Relaxed structures from a DFT study of CCHCHCHCHC adsorbed on Si-terminated Mo3Si(110)

They can include metastable forms and reference structures, such as a clean host or a free molecule. Learned potentials proposed many of the starting structures, and made any amorphous part.

A slab (C6H4Mo48Si24), relaxed in rev-vdW-DF2 with the first 32 atoms held:
82
Lattice="11.9807 0 0 -3.9936 11.2955 0 0 0 22.5" pbc="T T F"
Si 5.99 0 6
Si 9.984 1.412 6
Si 1.997 2.824 6
Si 5.99 4.236 6
Si -1.997 5.648 6
Si 1.997 7.06 6
Si 5.99 8.472 6
Si -1.997 9.884 6
Mo 0.499 0.706 6.865
Mo 3.494 0.706 6.865
Mo -0.499 3.53 6.865
Mo 8.486 3.53 6.865
Mo 4.493 6.354 6.865
Mo 7.488 6.354 6.865
Mo 0.499 9.178 6.865
Mo 3.494 9.178 6.865
Mo 7.987 0.706 7.729
Mo 5.99 2.118 7.729
Mo 3.994 3.53 7.729
Mo 1.997 4.942 7.729
Mo 0 6.354 7.729
Mo -1.997 7.766 7.729
Mo 7.987 9.178 7.729
Mo 5.99 10.589 7.729
Mo 1.498 2.118 8.594
Mo 10.483 2.118 8.594
Mo 6.489 4.942 8.594
Mo 9.485 4.942 8.594
Mo 2.496 7.766 8.594
Mo 5.491 7.766 8.594
Mo -1.498 10.589 8.594
Mo 1.498 10.589 8.594
Si 0.005 0.011 9.437
Si 3.998 1.417 9.447
Si 7.987 2.836 9.436
Si -0.014 4.222 9.444
Si 3.997 5.651 9.425
Si 7.984 7.053 9.421
Si 0.011 8.48 9.442
Si 3.984 9.865 9.445
Mo 9.426 0.629 10.316
Mo 6.545 0.768 10.323
Mo 2.529 3.596 10.332
Mo 1.453 6.268 10.322
Mo -1.444 6.443 10.323
Mo -2.558 9.092 10.319
Mo 6.551 9.262 10.321
Mo 5.438 3.478 10.352
Mo 8.001 4.956 11.145
Mo 6.001 6.377 11.124
Mo -0.004 10.584 11.147
Mo 1.984 0.696 11.154
Mo -0.024 2.096 11.172
Mo 9.98 3.52 11.169
Mo 3.985 7.755 11.17
Mo 1.991 9.151 11.171
Mo 7.5 2.196 12.095
Mo 0.405 4.867 12.078
Mo 3.57 5.023 12.113
Mo 8.442 7.705 12.108
Mo -0.452 7.819 12.12
Mo 4.459 10.488 12.084
Mo 7.527 10.648 12.117
Mo 4.454 2.046 12.172
Si 9.902 1.329 12.703
Si 1.93 2.86 12.748
Si -1.961 5.716 12.696
Si 1.942 6.953 12.715
Si 6.039 8.521 12.692
Si -2.034 9.82 12.687
Si 2.053 11.273 12.738
Si 6.088 4.348 12.754
C 5.972 1.626 13.634
C 3.516 3.26 13.629
C 4.008 4.274 14.437
C 5.523 4.39 14.615
C 6.263 2.026 14.985
H 5.779 5.38 15.025
H 3.362 4.841 15.122
C 6.079 3.291 15.455
H 6.678 1.275 15.667
H 6.339 3.516 16.493

A slab (C6H4Mo48Si24), relaxed in rev-vdW-DF2 with the first 32 atoms held:
82
Lattice="11.9807 0 0 -3.9936 11.2955 0 0 0 22.5" pbc="T T F"
Si 5.99 0 6
Si 9.984 1.412 6
Si 1.997 2.824 6
Si 5.99 4.236 6
Si -1.997 5.648 6
Si 1.997 7.06 6
Si 5.99 8.472 6
Si -1.997 9.884 6
Mo 0.499 0.706 6.865
Mo 3.494 0.706 6.865
Mo -0.499 3.53 6.865
Mo 8.486 3.53 6.865
Mo 4.493 6.354 6.865
Mo 7.488 6.354 6.865
Mo 0.499 9.178 6.865
Mo 3.494 9.178 6.865
Mo 7.987 0.706 7.729
Mo 5.99 2.118 7.729
Mo 3.994 3.53 7.729
Mo 1.997 4.942 7.729
Mo 0 6.354 7.729
Mo -1.997 7.766 7.729
Mo 7.987 9.178 7.729
Mo 5.99 10.589 7.729
Mo 1.498 2.118 8.594
Mo 10.483 2.118 8.594
Mo 6.489 4.942 8.594
Mo 9.485 4.942 8.594
Mo 2.496 7.766 8.594
Mo 5.491 7.766 8.594
Mo -1.498 10.589 8.594
Mo 1.498 10.589 8.594
Si 0.01 0.015 9.443
Si -0.014 4.218 9.439
Si 4.01 5.651 9.414
Si 7.984 7.052 9.421
Si 0.002 8.481 9.434
Si 3.983 9.868 9.439
Si 4.003 1.42 9.47
Si 7.98 2.836 9.453
Mo 9.425 0.641 10.307
Mo 6.531 0.776 10.326
Mo 2.544 3.593 10.316
Mo 1.44 6.271 10.308
Mo -1.445 6.441 10.324
Mo -2.554 9.102 10.319
Mo 6.555 9.265 10.319
Mo 5.445 3.455 10.372
Mo 6.002 6.375 11.132
Mo 1.983 9.135 11.142
Mo 2 0.717 11.178
Mo -0.019 2.11 11.172
Mo 9.982 3.527 11.168
Mo 8 4.954 11.154
Mo 3.99 7.756 11.157
Mo -0.003 10.592 11.16
Mo 0.402 4.881 12.069
Mo 3.55 5.011 12.062
Mo 8.444 7.711 12.103
Mo -0.452 7.826 12.112
Mo 4.47 10.477 12.052
Mo 7.531 10.644 12.119
Mo 7.521 2.193 12.155
Mo 4.511 2.092 12.354
Si 9.918 1.318 12.69
Si 6.05 4.366 12.737
Si -1.963 5.722 12.7
Si 1.938 6.975 12.695
Si 6.043 8.524 12.694
Si -2.035 9.828 12.691
Si 2.049 11.162 12.694
Si 1.931 2.852 12.75
C 6.069 1.4 13.67
C 3.355 3.58 13.65
C 4.368 3.17 14.515
C 6.944 1.944 14.658
C 5.619 4.009 14.657
H 7.755 1.334 15.065
C 6.795 3.254 15.087
H 5.465 4.956 15.195
H 4.192 2.418 15.297
H 7.569 3.732 15.692

A slab (C6H4Mo48Si24), relaxed in rev-vdW-DF2 with the first 32 atoms held:
82
Lattice="11.9807 0 0 -3.9936 11.2955 0 0 0 22.5" pbc="T T F"
Si 5.99 0 6
Si 9.984 1.412 6
Si 1.997 2.824 6
Si 5.99 4.236 6
Si -1.997 5.648 6
Si 1.997 7.06 6
Si 5.99 8.472 6
Si -1.997 9.884 6
Mo 0.499 0.706 6.865
Mo 3.494 0.706 6.865
Mo -0.499 3.53 6.865
Mo 8.486 3.53 6.865
Mo 4.493 6.354 6.865
Mo 7.488 6.354 6.865
Mo 0.499 9.178 6.865
Mo 3.494 9.178 6.865
Mo 7.987 0.706 7.729
Mo 5.99 2.118 7.729
Mo 3.994 3.53 7.729
Mo 1.997 4.942 7.729
Mo 0 6.354 7.729
Mo -1.997 7.766 7.729
Mo 7.987 9.178 7.729
Mo 5.99 10.589 7.729
Mo 1.498 2.118 8.594
Mo 10.483 2.118 8.594
Mo 6.489 4.942 8.594
Mo 9.485 4.942 8.594
Mo 2.496 7.766 8.594
Mo 5.491 7.766 8.594
Mo -1.498 10.589 8.594
Mo 1.498 10.589 8.594
Si 0.006 0.013 9.438
Si 4.002 1.404 9.426
Si 7.989 2.819 9.421
Si -0.003 4.233 9.435
Si 4.006 5.668 9.434
Si 7.971 7.048 9.441
Si 0.001 8.475 9.414
Si 3.978 9.871 9.459
Mo 9.434 0.63 10.306
Mo 5.447 3.462 10.322
Mo 2.556 3.602 10.305
Mo -1.443 6.435 10.313
Mo -2.553 9.09 10.312
Mo 6.53 9.273 10.323
Mo 6.578 0.764 10.379
Mo 1.446 6.289 10.368
Mo 1.94 9.189 11.132
Mo -0.068 10.577 11.117
Mo 1.975 0.727 11.167
Mo -0.002 2.136 11.151
Mo 9.983 3.533 11.162
Mo 7.986 4.939 11.15
Mo 5.996 6.345 11.18
Mo 4.008 7.746 11.167
Mo 4.444 2.038 12.1
Mo 7.587 2.249 12.121
Mo 0.449 4.863 12.107
Mo 3.524 5.027 12.065
Mo 8.473 7.689 12.115
Mo -0.479 7.811 12.093
Mo 7.556 10.694 12.097
Mo 4.447 10.342 12.202
Si 9.921 1.299 12.694
Si 2.049 2.905 12.702
Si -1.948 5.7 12.694
Si 6.168 8.532 12.688
Si -2.051 9.814 12.691
Si 1.807 11.261 12.673
Si 5.912 4.214 12.784
Si 1.983 7.052 12.777
C 2.967 8.733 12.959
C 5.925 2.53 13.603
C 3.684 9.227 14.113
C 6.87 1.718 14.284
C 6.557 0.222 14.396
C 3.738 10.577 14.511
H 4.318 8.507 14.647
H 7.548 2.15 15.033
H 5.851 0.041 15.234
H 4.494 10.815 15.271

A slab (C6H4Mo48Si24), relaxed in rev-vdW-DF2 with the first 32 atoms held:
82
Lattice="11.9807 0 0 -3.9936 11.2955 0 0 0 22.5" pbc="T T F"
Si 5.99 0 6
Si 9.984 1.412 6
Si 1.997 2.824 6
Si 5.99 4.236 6
Si -1.997 5.648 6
Si 1.997 7.06 6
Si 5.99 8.472 6
Si -1.997 9.884 6
Mo 0.499 0.706 6.865
Mo 3.494 0.706 6.865
Mo -0.499 3.53 6.865
Mo 8.486 3.53 6.865
Mo 4.493 6.354 6.865
Mo 7.488 6.354 6.865
Mo 0.499 9.178 6.865
Mo 3.494 9.178 6.865
Mo 7.987 0.706 7.729
Mo 5.99 2.118 7.729
Mo 3.994 3.53 7.729
Mo 1.997 4.942 7.729
Mo 0 6.354 7.729
Mo -1.997 7.766 7.729
Mo 7.987 9.178 7.729
Mo 5.99 10.589 7.729
Mo 1.498 2.118 8.594
Mo 10.483 2.118 8.594
Mo 6.489 4.942 8.594
Mo 9.485 4.942 8.594
Mo 2.496 7.766 8.594
Mo 5.491 7.766 8.594
Mo -1.498 10.589 8.594
Mo 1.498 10.589 8.594
Si 0.015 0.018 9.449
Si 3.984 1.41 9.436
Si 7.989 2.827 9.41
Si -0.002 4.241 9.449
Si 4.005 5.668 9.449
Si 7.992 7.06 9.449
Si 0.008 8.482 9.449
Si 3.995 9.874 9.436
Mo 9.427 0.618 10.323
Mo 6.553 0.796 10.317
Mo 5.428 3.446 10.323
Mo 2.526 3.626 10.32
Mo 1.452 6.295 10.337
Mo -1.45 6.421 10.293
Mo -2.536 9.115 10.338
Mo 6.57 9.238 10.32
Mo 9.972 3.492 11.122
Mo 7.956 4.918 11.122
Mo 2.012 0.754 11.17
Mo 0.006 2.132 11.178
Mo 6.002 6.364 11.178
Mo 4.034 7.796 11.169
Mo 2.016 9.198 11.151
Mo 0.013 10.614 11.151
Mo 4.441 2.067 12.117
Mo 7.533 2.181 12.099
Mo 3.578 5.022 12.08
Mo 4.462 10.523 12.117
Mo 7.536 10.695 12.08
Mo 0.39 4.927 12.203
Mo 8.508 7.657 12.202
Mo -0.46 7.82 12.184
Si 9.906 5.537 12.627
Si 6.037 0.066 12.688
Si 9.939 1.353 12.696
Si 2.045 2.961 12.716
Si 5.951 4.174 12.696
Si 2.104 7.051 12.745
Si 6.103 8.562 12.716
Si -2.04 9.981 12.745
C 0.541 6.738 13.675
C -1.816 8.402 13.675
C 0.123 5.717 14.537
C -2.636 7.664 14.535
C -1.272 5.431 14.815
C 9.543 6.252 14.808
H 0.847 5.118 15.104
H 8.538 8.143 15.105
H -1.454 4.428 15.216
H 8.658 5.744 15.208

A slab (C6H4Mo48Si24), relaxed in rev-vdW-DF2 with the first 32 atoms held:
82
Lattice="11.9807 0 0 -3.9936 11.2955 0 0 0 22.5" pbc="T T F"
Si 5.99 0 6
Si 9.984 1.412 6
Si 1.997 2.824 6
Si 5.99 4.236 6
Si -1.997 5.648 6
Si 1.997 7.06 6
Si 5.99 8.472 6
Si -1.997 9.884 6
Mo 0.499 0.706 6.865
Mo 3.494 0.706 6.865
Mo -0.499 3.53 6.865
Mo 8.486 3.53 6.865
Mo 4.493 6.354 6.865
Mo 7.488 6.354 6.865
Mo 0.499 9.178 6.865
Mo 3.494 9.178 6.865
Mo 7.987 0.706 7.729
Mo 5.99 2.118 7.729
Mo 3.994 3.53 7.729
Mo 1.997 4.942 7.729
Mo 0 6.354 7.729
Mo -1.997 7.766 7.729
Mo 7.987 9.178 7.729
Mo 5.99 10.589 7.729
Mo 1.498 2.118 8.594
Mo 10.483 2.118 8.594
Mo 6.489 4.942 8.594
Mo 9.485 4.942 8.594
Mo 2.496 7.766 8.594
Mo 5.491 7.766 8.594
Mo -1.498 10.589 8.594
Mo 1.498 10.589 8.594
Si 0.012 0.02 9.449
Si 3.999 1.411 9.45
Si 7.995 2.835 9.449
Si 0.001 4.226 9.436
Si 4.009 5.665 9.449
Si 7.978 7.058 9.436
Si 0.002 8.474 9.41
Si 3.992 9.888 9.448
Mo 9.44 0.648 10.337
Mo 6.538 0.773 10.294
Mo 5.451 3.468 10.337
Mo 2.577 3.589 10.32
Mo 1.439 6.266 10.323
Mo -1.434 6.443 10.317
Mo -2.559 9.093 10.323
Mo 6.519 9.273 10.32
Mo 1.984 9.139 11.12
Mo -0.032 10.565 11.122
Mo 2.007 0.716 11.178
Mo 0.04 2.148 11.17
Mo 10.002 3.55 11.152
Mo 8 4.966 11.151
Mo 6.006 6.402 11.17
Mo 4 7.779 11.178
Mo 0.469 4.875 12.117
Mo 3.543 5.047 12.08
Mo 8.434 7.714 12.117
Mo -0.454 7.828 12.099
Mo 7.571 10.669 12.08
Mo 4.515 2.008 12.202
Mo 7.526 2.172 12.184
Mo 4.384 10.573 12.201
Si 1.918 11.183 12.625
Si 10.089 1.402 12.746
Si 2.11 2.914 12.716
Si 5.947 4.332 12.745
Si -1.949 5.714 12.688
Si 1.952 7.001 12.696
Si 6.038 8.607 12.716
Si -2.037 9.821 12.696
C 8.525 1.085 13.675
C 6.171 2.753 13.675
C 8.099 0.062 14.528
C 5.346 2.019 14.536
C 5.538 0.608 14.809
C 2.704 11.073 14.791
H 4.54 2.502 15.102
H 4.822 10.757 15.104
H 4.652 0.103 15.21
H 2.517 10.067 15.184
